Relaxed structures from a DFT study of the 180° domain wall on (010) in polar orthorhombic (Pca21) Hf0.929Ce0.071O2

They can include metastable forms and reference structures, such as a clean host or a free molecule. Learned potentials proposed many of the starting structures, and made any amorphous part.

The alloy with the wall at one place (Ce4Hf52O112), relaxed in r2SCAN+rVV10:
168
Lattice="5.0761 5.2538 0.0003 -5.0761 5.2538 0 0.0014 0.0011 35.2939" pbc="T T T"
O -1.284 1.37 0.224
O -3.827 6.489 0.225
O 1.261 6.5 0.227
O -1.277 6.635 0.247
Hf -0.007 2.812 1.142
Hf -2.503 5.054 1.142
Hf 2.568 5.084 1.131
Hf 0.064 8.066 1.137
O 1.838 3.313 1.996
O -3.129 3.265 2.101
O -0.643 4.561 2.146
O -0.697 9.737 2.211
O -0.576 1.929 2.892
O -3.196 5.859 2.857
O 1.997 5.866 2.924
O -0.432 7.141 2.875
Ce -2.416 7.76 3.792
Hf 0.071 0.169 3.89
Hf 0.109 5.402 3.871
Hf 2.622 7.697 3.859
O -1.181 3.84 4.836
O -3.703 4.002 4.819
O 1.325 4.082 4.931
O -1.123 9.169 4.93
O -1.194 1.247 5.248
O 1.372 6.666 5.243
O -1.135 6.449 5.274
O -3.759 6.577 5.311
Hf 0.09 2.797 6.222
Hf -2.45 5.074 6.204
Hf 2.64 5.104 6.245
Hf 0.12 8.047 6.238
O -3.144 3.324 7.209
O 1.946 3.309 7.202
O -0.619 4.543 7.219
O -0.603 9.811 7.244
O -0.614 1.925 7.923
O -3.118 5.937 7.936
O 1.918 5.96 7.921
O -0.593 7.192 7.935
Hf 0.117 0.176 8.907
Hf 0.083 5.422 8.9
Hf -2.439 7.712 8.907
Hf 2.638 7.701 8.898
O 1.355 4.029 9.828
O -1.183 3.851 9.866
O -3.711 4.017 9.878
O -1.171 9.114 9.895
O -1.164 1.217 10.277
O -1.163 6.482 10.294
O 1.38 6.64 10.277
O -3.708 6.657 10.271
Hf 0.065 2.793 11.223
Hf -2.424 5.061 11.233
Hf 2.634 5.084 11.219
Hf 0.134 8.053 11.224
O 1.857 3.346 12.125
O -3.1 3.283 12.211
O -0.613 4.538 12.25
O -0.674 9.713 12.32
O -3.182 5.884 12.908
O -0.415 7.114 12.932
O -0.557 1.91 12.955
O 2.023 5.888 12.989
Hf 2.672 7.701 13.944
Ce -2.361 7.765 13.881
Hf 0.119 0.169 13.971
Hf 0.161 5.393 13.954
O -1.124 3.837 14.921
O -3.65 4.008 14.898
O 1.383 4.085 15.018
O -1.069 9.17 15.022
O -1.137 1.25 15.337
O 1.427 6.662 15.329
O -1.077 6.45 15.357
O -3.703 6.576 15.395
Hf 0.145 2.797 16.311
Hf -2.391 5.071 16.289
Hf 2.701 5.105 16.332
Hf 0.185 8.055 16.322
O -3.046 3.295 17.256
O 2.019 3.302 17.273
O -0.536 4.561 17.285
O -0.516 9.828 17.316
O -0.533 1.945 18.04
O -3.051 5.919 18.038
O 1.993 5.937 18.041
O -0.527 7.203 18.031
Hf 0.145 0.178 19.013
Hf 0.121 5.438 18.981
Hf -2.408 7.697 18.979
Hf 2.675 7.7 18.992
O -3.698 3.875 19.878
O 1.365 3.891 19.922
O -1.169 3.998 19.92
O -1.178 9.242 19.942
O -1.148 1.249 20.395
O -1.142 6.514 20.374
O -3.675 6.648 20.371
O 1.39 6.637 20.375
Hf 0.079 2.827 21.287
Hf -2.422 5.072 21.29
Hf 2.59 5.071 21.287
Hf 0.084 8.056 21.278
O -4.269 4.575 22.144
O 0.705 4.616 22.247
O -1.783 3.321 22.289
O -1.728 8.651 22.357
O 0.767 2.025 23.007
O -1.845 5.955 23.041
O 3.084 5.986 23.032
O 0.661 7.265 23.063
Ce -0.003 0.121 23.958
Hf 0.033 5.449 23.993
Hf -2.5 7.713 24.037
Hf 2.552 7.735 24.016
O 1.281 3.895 24.968
O -1.233 4.039 24.972
O 1.336 9.057 25.038
O 3.771 3.951 25.1
O -1.292 1.43 25.441
O 1.272 6.489 25.394
O -1.229 6.64 25.397
O -3.734 6.572 25.457
Hf 0.015 2.834 26.353
Hf -2.471 5.093 26.366
Hf 2.496 5.09 26.379
Hf 0.019 8.024 26.388
O -4.288 4.553 27.254
O 0.678 4.606 27.345
O -1.796 3.364 27.4
O -1.742 8.687 27.498
O 0.742 2.016 28.061
O -1.855 5.986 28.094
O 3.061 6.033 28.075
O 0.643 7.247 28.142
Ce -0.066 0.122 29.016
Hf -0.017 5.438 29.098
Hf -2.549 7.719 29.121
Hf 2.507 7.754 29.102
O 1.226 3.883 30.045
O -1.297 4.053 30.071
O 3.723 3.973 30.175
O 1.271 9.057 30.159
O -1.343 1.438 30.5
O 1.228 6.48 30.478
O -3.797 6.563 30.544
O -1.283 6.636 30.479
Hf -0.03 2.814 31.438
Hf -2.571 5.091 31.458
Hf 2.471 5.087 31.469
Hf -0.046 8.037 31.476
O -1.887 3.325 32.43
O 0.625 4.59 32.403
O 0.637 9.836 32.421
O 3.17 3.311 32.464
O 0.629 1.966 33.185
O -1.889 5.941 33.184
O 3.184 5.938 33.176
O 0.661 7.203 33.186
Hf -0.014 0.188 34.127
Hf -0.022 5.44 34.138
Hf 2.532 7.702 34.125
Hf -2.568 7.708 34.161
O 1.276 4.011 35.025
O -1.255 3.888 35.066
O -3.788 3.993 35.069
O -1.246 9.152 35.09

The alloy with the wall at one place (Ce4Hf52O112), relaxed in r2SCAN+rVV10:
168
Lattice="5.0761 5.2538 -0.0002 -5.0761 5.2538 0.0003 -0.0014 0.0004 35.2933" pbc="T T T"
O -1.336 1.386 0.201
O -3.869 6.495 0.229
O 1.207 6.517 0.205
O -1.332 6.64 0.209
Hf -0.012 2.822 1.119
Hf -2.529 5.071 1.123
Hf 2.485 5.068 1.117
Hf -0.026 8.057 1.11
O 4.33 4.573 1.975
O 1.847 3.317 2.12
O -0.642 4.615 2.079
O 1.789 8.651 2.189
O -0.705 2.024 2.838
O -3.022 5.984 2.866
O 1.909 5.952 2.871
O -0.598 7.264 2.895
Ce 0.064 0.118 3.79
Hf 0.031 5.447 3.824
Hf -2.49 7.733 3.85
Hf 2.563 7.711 3.867
O -1.219 3.893 4.799
O 1.295 4.037 4.804
O -3.71 3.948 4.93
O -1.275 9.055 4.87
O -1.21 6.488 5.226
O 1.293 6.637 5.229
O 1.354 1.427 5.273
O 3.797 6.571 5.287
Hf 0.048 2.832 6.185
Hf -2.433 5.086 6.209
Hf 2.535 5.092 6.197
Hf 0.045 8.022 6.22
O 4.354 4.553 7.084
O 1.859 3.361 7.232
O -0.616 4.604 7.177
O -3.269 3.427 7.326
O -0.677 2.014 7.894
O -3.001 6.028 7.906
O 1.921 5.981 7.927
O -0.581 7.244 7.972
Ce -4.951 5.373 8.849
Hf 0.081 5.435 8.93
Hf -2.445 7.748 8.931
Hf 2.612 7.718 8.954
O -1.162 3.882 9.88
O 1.358 4.048 9.908
O -3.66 3.973 10.001
O -1.212 9.052 9.987
O -1.165 6.474 10.309
O 1.346 6.633 10.309
O -3.67 6.691 10.335
O -1.216 1.31 10.378
Hf 0.095 2.813 11.272
Hf -2.413 5.09 11.303
Hf 2.637 5.083 11.288
Hf 0.105 8.034 11.305
O -0.556 9.847 12.235
O -3.107 3.307 12.284
O 1.948 3.325 12.274
O -0.58 4.576 12.251
O -0.571 1.965 13.025
O -3.114 5.936 13.019
O 1.944 5.938 13.006
O -0.595 7.2 13.011
Hf 0.085 0.187 13.956
Hf 0.075 5.436 13.972
Hf -2.464 7.712 13.984
Hf 2.624 7.693 13.967
O 1.304 3.899 14.922
O -1.224 3.996 14.908
O 3.858 4.006 14.851
O 1.319 9.137 14.899
O -1.193 6.495 15.347
O -1.197 1.241 15.357
O -3.737 6.64 15.375
O 1.341 6.618 15.35
Hf -0.003 2.81 16.268
Hf -2.518 5.057 16.267
Hf 2.572 5.081 16.258
Hf 0.065 8.067 16.264
O -1.777 8.567 17.123
O -1.888 3.263 17.226
O 0.759 4.48 17.338
O -4.375 4.562 17.272
O 0.492 1.886 18.004
O -1.82 5.858 17.982
O 0.636 7.182 18.016
O 3.139 5.865 18.05
Ce -2.6 7.759 18.919
Hf -0.049 0.147 19
Hf -0.011 5.423 19.015
Hf 2.514 7.697 18.984
O -1.313 4.001 19.945
O 1.24 9.093 19.962
O 1.183 3.914 20.056
O 3.81 4.081 20.058
O -1.312 1.411 20.37
O -3.881 6.448 20.402
O 1.254 6.501 20.374
O -1.257 6.576 20.437
Hf -2.566 5.073 21.33
Hf -0.03 8.05 21.349
Hf -0.06 2.792 21.363
Hf 2.495 5.103 21.371
O -1.873 3.322 22.335
O 3.189 3.308 22.329
O 0.679 9.796 22.346
O 0.662 4.557 22.369
O 3.218 5.959 23.048
O 0.673 7.178 23.05
O 0.652 1.937 23.062
O -1.899 5.936 23.062
Hf -0.023 0.168 24.027
Hf -0.057 5.429 24.033
Hf -2.577 7.711 24.033
Hf 2.498 7.7 24.024
O 1.231 3.859 25.02
O -1.305 4.016 25.005
O 3.782 4.028 24.955
O 1.243 9.104 24.993
O -1.32 1.386 25.404
O -3.853 6.481 25.421
O 1.224 6.471 25.403
O -1.308 6.655 25.398
Hf 2.502 5.083 26.345
Hf -0.005 8.046 26.349
Hf -0.074 2.799 26.35
Hf -2.592 5.06 26.359
O -1.916 3.282 27.337
O -1.798 8.6 27.252
O 0.732 4.461 27.444
O 0.674 9.791 27.377
O -1.837 5.881 28.035
O 0.476 1.86 28.058
O 3.114 5.889 28.114
O 0.614 7.163 28.082
Ce 2.422 2.509 29.008
Hf -0.1 0.141 29.079
Hf -0.06 5.42 29.099
Hf 2.463 7.7 29.069
O -1.369 4.005 30.028
O 1.127 3.913 30.142
O 3.755 4.086 30.14
O 1.184 9.091 30.052
O 1.136 1.194 30.485
O 1.196 6.502 30.46
O -1.314 6.571 30.523
O 3.708 6.664 30.455
Hf -0.121 2.795 31.45
Hf -2.627 5.068 31.417
Hf -0.09 8.054 31.435
Hf 2.437 5.104 31.455
O -1.954 3.305 32.397
O 3.098 3.288 32.381
O 0.574 4.574 32.431
O 0.595 9.81 32.421
O 0.579 1.946 33.167
O -1.962 5.916 33.17
O 3.14 5.936 33.159
O 0.6 7.197 33.154
Hf -0.068 0.171 34.13
Hf -0.081 5.443 34.115
Hf -2.618 7.694 34.102
Hf 2.468 7.7 34.12
O 1.227 3.999 35.045
O -1.314 9.13 34.997
O -1.307 3.886 35.055
O -3.835 3.983 35.067

The alloy with the wall at one place (Ce4Hf52O112), relaxed in r2SCAN+rVV10:
168
Lattice="5.0761 5.2538 0 -5.0761 5.2538 0 -0.0029 0.0006 35.2933" pbc="T T T"
O 1.192 1.241 0.227
O 1.191 6.517 0.203
O -1.348 6.641 0.207
O 3.725 6.641 0.2
Hf -0.027 2.822 1.116
Hf -2.544 5.07 1.12
Hf 2.47 5.067 1.115
Hf -0.042 8.057 1.108
O 4.317 4.575 1.972
O 1.835 3.315 2.116
O -0.656 4.616 2.075
O 1.776 8.648 2.184
O -0.719 2.024 2.837
O -3.036 5.981 2.865
O 1.894 5.951 2.87
O -0.613 7.263 2.893
Ce 0.047 0.118 3.788
Hf 0.013 5.447 3.822
Hf -2.508 7.73 3.847
Hf 2.547 7.71 3.864
O -1.237 3.896 4.793
O 1.278 4.032 4.794
O -3.727 3.943 4.922
O -1.292 9.056 4.861
O -1.226 6.492 5.226
O 1.277 6.632 5.23
O 1.338 1.419 5.273
O 3.78 6.578 5.288
Hf 0.035 2.832 6.183
Hf -2.447 5.08 6.202
Hf 2.521 5.086 6.187
Hf 0.03 8.023 6.214
O 4.367 4.576 7.054
O 1.875 3.343 7.199
O -0.61 4.616 7.154
O -3.265 3.416 7.309
O -0.673 2.034 7.91
O -2.999 6.015 7.918
O 1.91 5.958 7.934
O -0.584 7.266 7.989
Ce -4.966 5.363 8.839
Hf 0.033 5.44 8.929
Hf -2.481 7.748 8.931
Hf 2.577 7.683 8.946
O 1.269 3.901 9.859
O 3.789 3.95 9.934
O -1.252 4.014 9.866
O 1.345 9.047 10.001
O -1.22 6.506 10.317
O 1.291 6.579 10.31
O -3.712 6.665 10.343
O -1.258 1.307 10.365
Hf 0.013 2.812 11.247
Hf -2.51 5.073 11.276
Hf 2.539 5.08 11.266
Hf -0.002 8.028 11.285
O -4.406 4.586 12.23
O 0.681 4.582 12.23
O -1.83 3.331 12.258
O -1.864 8.562 12.252
O 0.664 1.961 12.989
O -1.859 5.944 12.991
O 3.202 5.939 12.987
O 0.688 7.198 12.991
Hf -0.005 0.182 13.935
Hf -0.011 5.429 13.949
Hf 2.54 7.701 13.937
Hf -2.547 7.714 13.96
O 1.265 3.874 14.924
O -1.265 4.022 14.92
O 3.817 4.027 14.873
O 1.28 9.117 14.894
O -1.283 1.391 15.322
O -3.817 6.491 15.336
O 1.261 6.476 15.325
O -1.266 6.652 15.314
Hf -0.038 2.806 16.265
Hf -2.556 5.064 16.269
Hf 2.541 5.09 16.26
Hf 0.034 8.052 16.258
O -1.761 8.601 17.163
O -1.879 3.287 17.25
O -4.366 4.54 17.289
O 0.774 4.46 17.359
O -1.802 5.885 17.947
O 0.509 1.862 17.97
O 3.15 5.891 18.028
O 0.65 7.166 17.993
Ce -2.621 7.768 18.917
Hf -0.066 0.142 18.992
Hf -0.026 5.423 19.01
Hf 2.496 7.705 18.982
O -1.335 4.014 19.947
O 1.218 9.089 19.966
O 1.161 3.912 20.062
O 3.788 4.091 20.06
O -1.332 1.42 20.363
O -3.904 6.445 20.393
O 1.233 6.498 20.368
O -1.279 6.584 20.428
Hf -2.587 5.078 21.33
Hf -0.052 8.052 21.35
Hf -0.082 2.794 21.365
Hf 2.474 5.108 21.372
O -1.891 3.328 22.336
O 3.172 3.313 22.33
O 0.661 9.798 22.347
O 0.645 4.559 22.373
O 3.203 5.965 23.045
O 0.658 7.18 23.047
O 0.637 1.939 23.059
O -1.914 5.941 23.06
Hf -0.041 0.171 24.026
Hf -0.075 5.432 24.033
Hf -2.595 7.715 24.033
Hf 2.48 7.704 24.024
O 1.213 3.861 25.021
O -1.323 4.02 25.005
O 3.764 4.031 24.955
O 1.225 9.107 24.993
O -1.338 1.389 25.403
O -3.872 6.483 25.419
O 1.206 6.473 25.402
O -1.326 6.659 25.398
Hf 2.484 5.086 26.345
Hf -0.023 8.048 26.349
Hf -0.092 2.802 26.35
Hf -2.61 5.062 26.359
O -1.933 3.285 27.337
O -1.815 8.602 27.252
O 0.716 4.463 27.444
O 0.657 9.793 27.377
O -1.853 5.884 28.034
O 0.459 1.862 28.058
O 3.097 5.891 28.113
O 0.598 7.165 28.081
Ce 2.406 2.511 29.007
Hf -0.117 0.143 29.078
Hf -0.077 5.421 29.098
Hf 2.447 7.702 29.069
O -1.385 4.006 30.027
O 1.111 3.914 30.142
O 3.739 4.087 30.139
O 1.168 9.093 30.051
O 1.12 1.196 30.484
O 1.181 6.504 30.459
O -1.33 6.572 30.522
O 3.692 6.665 30.454
Hf -0.137 2.796 31.448
Hf -2.643 5.069 31.415
Hf -0.106 8.055 31.434
Hf 2.421 5.106 31.454
O -1.97 3.306 32.396
O 3.082 3.288 32.38
O 0.558 4.575 32.429
O 0.579 9.811 32.42
O 0.563 1.947 33.166
O -1.978 5.917 33.169
O 3.124 5.937 33.158
O 0.584 7.198 33.153
Hf -0.084 0.171 34.129
Hf -0.096 5.444 34.114
Hf -2.633 7.694 34.1
Hf 2.452 7.7 34.119
O 1.209 4 35.043
O -1.331 9.13 34.995
O -1.324 3.886 35.053
O -3.852 3.984 35.065

The alloy with the wall at one place (Ce4Hf52O112), relaxed in r2SCAN+rVV10:
168
Lattice="5.0761 5.2538 0 -5.0761 5.2538 0 -0.0029 0.0006 35.2933" pbc="T T T"
O -1.292 1.385 0.197
O -3.825 6.495 0.225
O 1.25 6.516 0.201
O -1.289 6.639 0.205
Hf 0.03 2.821 1.115
Hf -2.487 5.07 1.119
Hf 2.526 5.068 1.113
Hf 0.016 8.056 1.106
O 4.372 4.573 1.97
O 1.887 3.317 2.116
O -0.602 4.614 2.074
O -3.247 3.395 2.184
O -0.669 2.024 2.834
O 1.945 5.95 2.867
O -2.985 5.981 2.863
O -0.561 7.264 2.891
Ce 0.097 0.118 3.786
Hf 0.064 5.447 3.82
Hf -2.457 7.731 3.845
Hf 2.596 7.71 3.863
O -1.188 3.893 4.795
O 1.326 4.036 4.799
O -3.679 3.948 4.926
O -1.244 9.055 4.865
O -1.18 6.487 5.221
O 1.323 6.637 5.224
O -1.249 1.316 5.282
O -3.692 6.681 5.267
Hf 0.075 2.83 6.181
Hf -2.405 5.087 6.205
Hf 2.563 5.092 6.191
Hf 0.073 8.021 6.215
O 4.38 4.552 7.079
O 1.885 3.361 7.225
O -0.591 4.602 7.172
O -3.246 3.428 7.324
O -0.654 2.014 7.888
O -2.977 6.027 7.9
O 1.943 5.98 7.92
O -0.56 7.245 7.966
Ce -4.928 5.371 8.842
Hf 0.102 5.434 8.924
Hf -2.424 7.749 8.925
Hf 2.633 7.717 8.95
O -1.143 3.876 9.879
O 1.377 4.052 9.902
O -3.642 3.974 10.007
O -1.192 9.048 9.989
O -1.148 6.467 10.302
O 1.361 6.64 10.299
O -3.653 6.696 10.322
O -1.199 1.298 10.367
Hf 0.107 2.807 11.268
Hf -2.399 5.094 11.299
Hf 2.646 5.084 11.285
Hf 0.115 8.028 11.308
O -3.134 3.33 12.312
O 1.937 3.332 12.275
O -0.591 4.56 12.265
O -0.589 9.818 12.271
O -0.585 1.942 12.996
O -3.127 5.953 12.988
O 1.927 5.958 12.975
O -0.609 7.186 12.998
Hf 0.112 0.177 13.957
Hf 0.095 5.429 13.97
Hf -2.451 7.721 13.975
Hf 2.648 7.696 13.959
O -1.182 3.863 14.915
O -3.716 4.022 14.944
O 1.353 4.029 14.893
O -1.174 9.122 14.941
O -1.161 1.216 15.346
O 1.378 6.635 15.339
O -3.711 6.651 15.331
O -1.165 6.494 15.358
Hf 0.062 2.797 16.278
Hf -2.426 5.062 16.292
Hf 2.634 5.085 16.283
Hf 0.133 8.061 16.28
O 1.88 3.321 17.16
O -3.082 3.268 17.251
O -0.589 4.553 17.283
O -0.664 9.722 17.366
O -0.562 1.933 18.026
O -3.173 5.86 17.988
O -0.407 7.127 18.008
O 2.024 5.865 18.071
Ce -2.374 7.77 18.938
Hf 0.086 0.202 19.028
Hf 0.124 5.392 19.018
Hf 2.626 7.693 19.008
O -3.739 3.87 19.949
O -1.214 3.983 19.944
O 1.303 3.93 20.026
O 3.934 4.089 20.078
O -1.192 1.3 20.399
O -1.121 6.47 20.429
O 1.371 6.631 20.403
O -3.747 6.572 20.45
Hf -2.477 5.069 21.327
Hf 0.051 2.799 21.354
Hf 2.589 5.105 21.371
Hf 0.079 8.068 21.36
O -1.808 3.304 22.317
O -4.324 4.555 22.34
O 0.727 4.57 22.345
O -1.825 8.545 22.309
O 0.7 1.953 23.086
O -1.834 5.93 23.067
O 3.27 5.942 23.071
O 0.732 7.19 23.073
Hf 0.049 0.174 24.033
Hf 0.018 5.43 24.032
Hf -2.505 7.709 24.031
Hf 2.575 7.7 24.024
O 3.855 4.02 24.948
O 1.303 3.866 25.013
O -1.232 4.013 24.998
O 1.317 9.11 24.989
O -1.246 1.381 25.409
O -3.778 6.486 25.425
O 1.298 6.473 25.408
O -1.235 6.649 25.396
Hf -0.002 2.802 26.347
Hf 2.573 5.082 26.342
Hf 0.065 8.046 26.345
Hf -2.521 5.058 26.356
O -1.73 8.597 27.247
O -1.849 3.281 27.333
O -4.336 4.537 27.374
O 0.799 4.46 27.441
O -1.774 5.882 28.034
O 0.536 1.859 28.057
O 3.175 5.888 28.113
O 0.676 7.163 28.081
Ce -2.594 7.763 29.004
Hf -0.04 0.14 29.075
Hf 0 5.419 29.096
Hf 2.523 7.7 29.066
O -1.311 4.005 30.025
O 1.242 9.09 30.048
O 1.185 3.912 30.139
O 3.812 4.085 30.136
O -1.31 1.408 30.452
O -3.882 6.448 30.482
O 1.254 6.503 30.457
O -1.257 6.57 30.519
Hf -0.066 2.795 31.445
Hf -2.573 5.067 31.412
Hf -0.035 8.053 31.431
Hf 2.492 5.103 31.451
O -1.901 3.303 32.393
O 3.15 3.286 32.377
O 0.626 4.575 32.426
O 0.647 9.81 32.417
O 0.627 1.945 33.163
O -1.914 5.916 33.166
O 3.188 5.936 33.156
O 0.648 7.197 33.151
Hf -0.022 0.169 34.126
Hf -0.034 5.441 34.111
Hf -2.571 7.694 34.097
Hf 2.514 7.7 34.116
O 1.269 3.998 35.042
O -1.271 9.129 34.993
O -1.264 3.886 35.051
O -3.792 3.983 35.063

The alloy with the wall at one place (Ce4Hf52O112), relaxed in r2SCAN+rVV10:
168
Lattice="5.0761 5.2538 0 -5.0761 5.2538 0 -0.0029 0.0006 35.2933" pbc="T T T"
O -1.288 1.384 0.198
O -3.82 6.493 0.226
O 1.255 6.515 0.202
O -1.284 6.637 0.205
Hf 0.034 2.82 1.115
Hf -2.483 5.069 1.12
Hf 2.53 5.066 1.114
Hf 0.02 8.055 1.107
O 4.376 4.572 1.97
O 1.892 3.316 2.116
O -0.598 4.614 2.075
O -3.243 3.394 2.185
O -0.664 2.024 2.835
O 1.95 5.949 2.868
O -2.981 5.98 2.864
O -0.557 7.264 2.892
Ce 0.1 0.117 3.787
Hf 0.067 5.447 3.821
Hf -2.454 7.731 3.846
Hf 2.6 7.71 3.864
O -1.185 3.893 4.796
O 1.329 4.036 4.801
O -3.675 3.947 4.928
O -1.241 9.054 4.866
O -1.176 6.486 5.222
O 1.326 6.637 5.225
O -1.246 1.315 5.283
O -3.689 6.681 5.269
Hf 0.078 2.83 6.183
Hf -2.403 5.087 6.207
Hf 2.565 5.092 6.193
Hf 0.075 8.021 6.216
O 4.38 4.551 7.082
O 1.886 3.362 7.228
O -0.59 4.601 7.175
O -3.245 3.43 7.327
O -0.654 2.013 7.889
O -2.976 6.029 7.901
O 1.943 5.982 7.921
O -0.559 7.244 7.968
Ce -4.926 5.371 8.844
Hf 0.103 5.435 8.926
Hf -2.422 7.75 8.927
Hf 2.634 7.717 8.951
O -1.141 3.876 9.882
O 1.378 4.053 9.904
O -3.641 3.975 10.01
O -1.19 9.048 9.992
O -1.147 6.468 10.304
O 1.362 6.641 10.301
O -3.652 6.697 10.324
O -1.198 1.298 10.369
Hf 0.108 2.807 11.271
Hf -2.399 5.095 11.302
Hf 2.646 5.086 11.288
Hf 0.116 8.027 11.311
O -3.135 3.332 12.317
O 1.935 3.334 12.28
O -0.593 4.558 12.27
O -0.591 9.818 12.277
O -0.585 1.942 12.997
O -3.127 5.955 12.989
O 1.926 5.96 12.976
O -0.609 7.185 12.999
Hf 0.114 0.178 13.96
Hf 0.098 5.428 13.974
Hf -2.449 7.722 13.977
Hf 2.65 7.697 13.961
O -1.18 3.86 14.927
O 1.356 4.033 14.902
O -3.714 4.027 14.951
O -1.172 9.117 14.95
O -1.159 1.212 15.346
O 1.379 6.642 15.339
O -3.709 6.66 15.332
O -1.164 6.486 15.359
Hf 0.06 2.792 16.289
Hf -2.428 5.064 16.296
Hf 2.635 5.088 16.289
Hf 0.132 8.058 16.288
O 1.852 3.346 17.19
O -3.104 3.283 17.275
O -0.619 4.537 17.316
O -0.68 9.713 17.383
O -0.566 1.911 18.021
O -3.195 5.882 17.972
O -0.423 7.116 17.996
O 2.013 5.887 18.056
Ce -2.376 7.761 18.944
Hf 0.104 0.169 19.039
Hf 0.146 5.396 19.019
Hf 2.658 7.703 19.01
O -1.142 3.839 19.989
O -3.666 4.008 19.965
O 1.365 4.084 20.085
O -1.089 9.168 20.08
O -1.155 1.251 20.4
O -1.096 6.448 20.421
O 1.41 6.665 20.395
O -3.72 6.577 20.463
Hf 0.128 2.8 21.375
Hf -2.414 5.074 21.359
Hf 2.68 5.105 21.396
Hf 0.16 8.052 21.386
O -3.082 3.305 22.334
O 2 3.303 22.347
O -0.567 4.557 22.353
O -0.528 9.84 22.356
O -0.569 1.95 23.1
O -3.076 5.922 23.114
O 1.964 5.94 23.099
O -0.553 7.206 23.095
Hf 0.113 0.186 24.057
Hf 0.087 5.433 24.051
Hf -2.43 7.702 24.066
Hf 2.639 7.695 24.055
O -1.195 9.26 24.949
O -3.737 3.878 24.979
O 1.325 3.895 24.996
O -1.208 3.99 24.997
O -1.184 1.246 25.438
O -1.173 6.49 25.434
O 1.361 6.62 25.439
O -3.716 6.641 25.465
Hf 2.586 5.079 26.34
Hf 0.016 2.812 26.352
Hf -2.499 5.053 26.355
Hf 0.08 8.064 26.351
O -1.766 8.563 27.212
O -1.877 3.261 27.312
O 0.769 4.484 27.416
O -4.363 4.562 27.352
O 0.501 1.887 28.091
O -1.809 5.856 28.07
O 3.149 5.864 28.133
O 0.644 7.182 28.106
Ce -2.589 7.755 29.007
Hf -0.039 0.146 29.082
Hf -0.001 5.422 29.102
Hf 2.525 7.693 29.069
O -1.304 3.993 30.023
O 1.249 9.097 30.043
O 1.192 3.917 30.132
O 3.82 4.077 30.134
O -1.306 1.401 30.458
O -3.875 6.452 30.491
O 1.26 6.506 30.463
O -1.25 6.563 30.528
Hf -0.058 2.794 31.444
Hf -2.566 5.063 31.413
Hf -0.027 8.053 31.43
Hf 2.498 5.1 31.451
O -1.897 3.3 32.392
O 3.154 3.283 32.376
O 0.63 4.573 32.424
O 0.652 9.809 32.417
O 0.629 1.945 33.166
O -1.912 5.912 33.169
O 3.19 5.932 33.158
O 0.65 7.196 33.153
Hf -0.018 0.168 34.127
Hf -0.03 5.44 34.111
Hf -2.567 7.692 34.097
Hf 2.519 7.698 34.116
O 1.273 3.997 35.041
O -1.267 9.127 34.993
O -1.261 3.884 35.051
O -3.788 3.981 35.064
